Relaxed structures: F-43m ZnSe(110) on P42/mnm Bi2MgO6(110)

3 cells of ZnSe(110) on 1 of Bi2MgO6(110), with [1-1-2] along [1-10]; the film is strained by −0.1% and −1.3% in the plane and +0.6% along its normal. The learned potential PET-MAD placed the film on the substrate, for up to three pairs of terminations. DFT then relaxed up to 6 Å on each side of the interface, with the rest of the substrate held and the rest of the film rigid, and the same atoms of each slab alone.

The interface (28 Bi, 14 Mg, 84 O, 30 Se and 30 Zn atoms), relaxed in r2SCAN+rVV10:
186
Lattice="6.825 0 0 0 9.7636 0 0 0 56" pbc="T T F"
O 3.411 0 6.522
O 3.395 3.241 6.627
O 3.41 6.523 6.623
O 1.311 4.885 7.693
O 5.515 4.88 7.699
O 1.261 1.596 7.811
Bi 3.416 1.639 7.805
O 5.57 1.603 7.787
Mg 3.411 4.882 7.804
Bi 3.414 8.125 7.805
O 1.259 8.166 7.806
O 5.568 8.167 7.801
Mg 0 0.001 8.079
Bi 0.006 3.227 8.055
Bi 6.824 6.538 8.053
O 3.42 9.762 9.205
O 3.411 3.244 9.26
O 3.414 6.515 9.258
O 6.821 0 10.057
O 6.822 3.287 10.081
O 6.823 6.475 10.08
Mg 3.412 9.762 11.322
Bi 0 1.624 11.423
O 2.086 1.603 11.36
O 4.739 1.604 11.361
Bi 3.412 3.255 11.354
O 2.055 4.881 11.38
O 4.766 4.881 11.381
Mg 6.822 4.881 11.421
Bi 3.41 6.508 11.352
Bi 0 8.14 11.423
O 2.085 8.159 11.361
O 4.739 8.157 11.363
O 0 0 12.725
O 0 3.273 12.686
O 0 6.491 12.686
O 3.413 0 13.438
O 3.413 3.273 13.477
O 3.413 6.491 13.477
Mg 0 0 14.788
O 1.311 1.609 14.788
Bi 3.413 1.628 14.788
O 5.514 1.609 14.788
Bi 0 3.253 14.788
O 1.35 4.882 14.788
Mg 3.413 4.882 14.788
O 5.475 4.882 14.788
Bi 0 6.51 14.788
Bi 3.413 8.135 14.788
O 1.311 8.155 14.788
O 5.514 8.155 14.788
O 3.413 0 16.138
O 3.413 3.273 16.098
O 3.413 6.491 16.098
O 0 0 16.85
O 0 3.273 16.89
O 0 6.491 16.89
Mg 3.413 0 18.2
Bi 0 1.628 18.2
O 2.102 1.609 18.2
O 4.723 1.609 18.2
Bi 3.413 3.253 18.2
Mg 0 4.882 18.2
O 2.062 4.882 18.2
O 4.763 4.882 18.2
Bi 3.413 6.51 18.2
Bi 0 8.135 18.2
O 2.102 8.155 18.2
O 4.723 8.155 18.2
O 0 3.273 19.511
O 0 6.491 19.511
O 0 0 19.55
O 3.413 0 20.263
O 3.413 3.273 20.302
O 3.413 6.491 20.302
Mg 0 0 21.613
O 1.311 1.609 21.613
Bi 3.413 1.628 21.613
O 5.514 1.609 21.613
Bi 0 3.253 21.613
O 1.35 4.882 21.613
Mg 3.413 4.882 21.613
O 5.475 4.882 21.613
Bi 0 6.51 21.613
Bi 3.413 8.135 21.613
O 1.311 8.155 21.613
O 5.514 8.155 21.613
O 3.413 3.273 22.923
O 3.413 6.491 22.923
O 3.413 0 22.963
O 0 0 23.675
O 0 3.273 23.715
O 0 6.491 23.715
Bi 0.011 1.645 25.009
Bi 3.408 3.255 25.023
O 2.052 4.854 25.031
Mg 6.818 4.867 25.021
Bi 3.397 6.492 25.012
Bi 0.002 8.137 24.972
Mg 3.423 9.762 25.012
O 2.105 1.618 25.055
O 4.734 1.633 25.116
O 4.761 4.865 25.084
O 4.733 8.125 25.099
O 2.097 8.151 25.064
O 0.068 6.483 26.343
O 0.003 9.758 26.336
O 0.023 3.269 26.402
O 3.405 0.033 27.076
O 3.312 6.434 27.115
O 3.306 3.312 27.229
Mg 6.777 0.026 28.3
Bi 3.407 1.6 28.425
Bi 6.681 6.612 28.365
Bi 3.269 8.152 28.393
O 1.366 1.444 28.549
Bi 0.051 3.217 28.485
Mg 3.428 4.936 28.454
O 5.43 5.011 28.523
O 5.437 8.247 28.493
O 5.49 1.601 28.579
O 1.125 8.196 28.706
O 1.415 5.443 29.214
O 3.378 3.323 29.906
O 3.467 0.131 29.958
O 3.659 6.398 30.271
Zn 1.919 5.925 31.015
Se 5.15 6.878 31.189
Se 0.224 0.111 31.251
Zn 4.722 9.377 31.272
Se 2.545 3.522 31.469
Zn 0.442 2.356 31.658
Se 1.228 6.672 33.206
Se 5.898 3.421 33.322
Zn 5.72 5.85 33.307
Zn 1.213 9.131 33.281
Se 3.536 0.088 33.374
Zn 3.679 2.461 33.398
Se 0.137 0.134 35.335
Se 2.437 3.408 35.29
Zn 2.356 5.85 35.261
Se 4.657 6.641 35.33
Zn 4.682 9.079 35.336
Zn 0.155 2.562 35.351
Se 3.55 0.141 37.319
Zn 3.535 2.58 37.32
Se 5.825 3.396 37.319
Zn 5.81 5.835 37.32
Se 1.275 6.65 37.319
Zn 1.26 9.089 37.32
Se 0.137 0.141 39.328
Zn 0.123 2.58 39.328
Se 2.412 3.396 39.328
Zn 2.398 5.835 39.328
Se 4.687 6.65 39.328
Zn 4.673 9.089 39.328
Se 3.55 0.141 41.336
Zn 3.535 2.58 41.337
Se 5.825 3.396 41.336
Zn 5.81 5.835 41.337
Se 1.275 6.65 41.336
Zn 1.26 9.089 41.337
Se 0.137 0.141 43.345
Zn 0.123 2.58 43.345
Se 2.412 3.396 43.345
Zn 2.398 5.835 43.345
Se 4.687 6.65 43.345
Zn 4.673 9.089 43.345
Zn 3.546 2.574 45.325
Zn 5.821 5.829 45.325
Zn 1.271 9.083 45.325
Se 3.566 0.131 45.37
Se 5.841 3.385 45.37
Se 1.291 6.64 45.37
Se 0.137 0.144 47.332
Se 2.412 3.398 47.332
Se 4.687 6.653 47.332
Zn 0.115 2.591 47.439
Zn 2.389 5.845 47.439
Zn 4.664 9.1 47.439
Zn 3.872 2.332 48.888
Zn 6.147 5.587 48.888
Zn 1.597 8.841 48.888
Se 3.657 0.06 49.527
Se 5.932 3.315 49.527
Se 1.382 6.569 49.527

The strained slab of F-43m ZnSe(110) alone (30 Se and 30 Zn atoms), relaxed in r2SCAN+rVV10:
60
Lattice="6.825 0 0 0 9.7636 0 0 0 32" pbc="T T F"
Se 0.217 0.095 6.805
Se 2.492 3.349 6.804
Se 4.766 6.604 6.806
Zn 0.432 2.366 7.444
Zn 2.707 5.62 7.444
Zn 4.982 8.877 7.444
Zn 3.498 2.625 8.893
Zn 5.774 5.878 8.895
Zn 1.223 9.134 8.894
Se 3.521 0.178 9.001
Se 5.796 3.432 9.002
Se 1.246 6.686 9
Se 0.125 0.164 10.964
Zn 0.106 2.607 11.008
Se 2.401 3.419 10.964
Zn 2.38 5.862 11.007
Se 4.675 6.673 10.964
Zn 4.655 9.116 11.008
Se 3.52 0.176 12.988
Zn 3.506 2.615 12.989
Se 5.795 3.431 12.988
Zn 5.781 5.87 12.989
Se 1.245 6.685 12.988
Zn 1.231 9.124 12.989
Se 0.108 0.176 14.997
Zn 0.093 2.615 14.997
Se 2.383 3.431 14.997
Zn 2.368 5.87 14.997
Se 4.658 6.685 14.997
Zn 4.643 9.124 14.997
Se 3.52 0.176 17.005
Zn 3.506 2.615 17.006
Se 5.795 3.431 17.005
Zn 5.781 5.87 17.006
Se 1.245 6.685 17.005
Zn 1.231 9.124 17.006
Se 0.108 0.176 19.014
Zn 0.093 2.615 19.014
Se 2.383 3.431 19.014
Zn 2.368 5.87 19.014
Se 4.658 6.685 19.014
Zn 4.643 9.124 19.014
Se 3.537 0.166 21.039
Zn 3.517 2.609 20.994
Se 5.811 3.42 21.039
Zn 5.792 5.863 20.994
Se 1.262 6.675 21.039
Zn 1.242 9.118 20.994
Se 0.107 0.179 23
Se 2.383 3.433 23
Se 4.658 6.688 23
Zn 0.085 2.626 23.108
Zn 2.36 5.88 23.108
Zn 4.635 9.135 23.108
Zn 3.842 2.367 24.557
Zn 6.117 5.622 24.557
Zn 1.567 8.876 24.557
Se 3.628 0.095 25.196
Se 5.903 3.35 25.196
Se 1.353 6.604 25.196
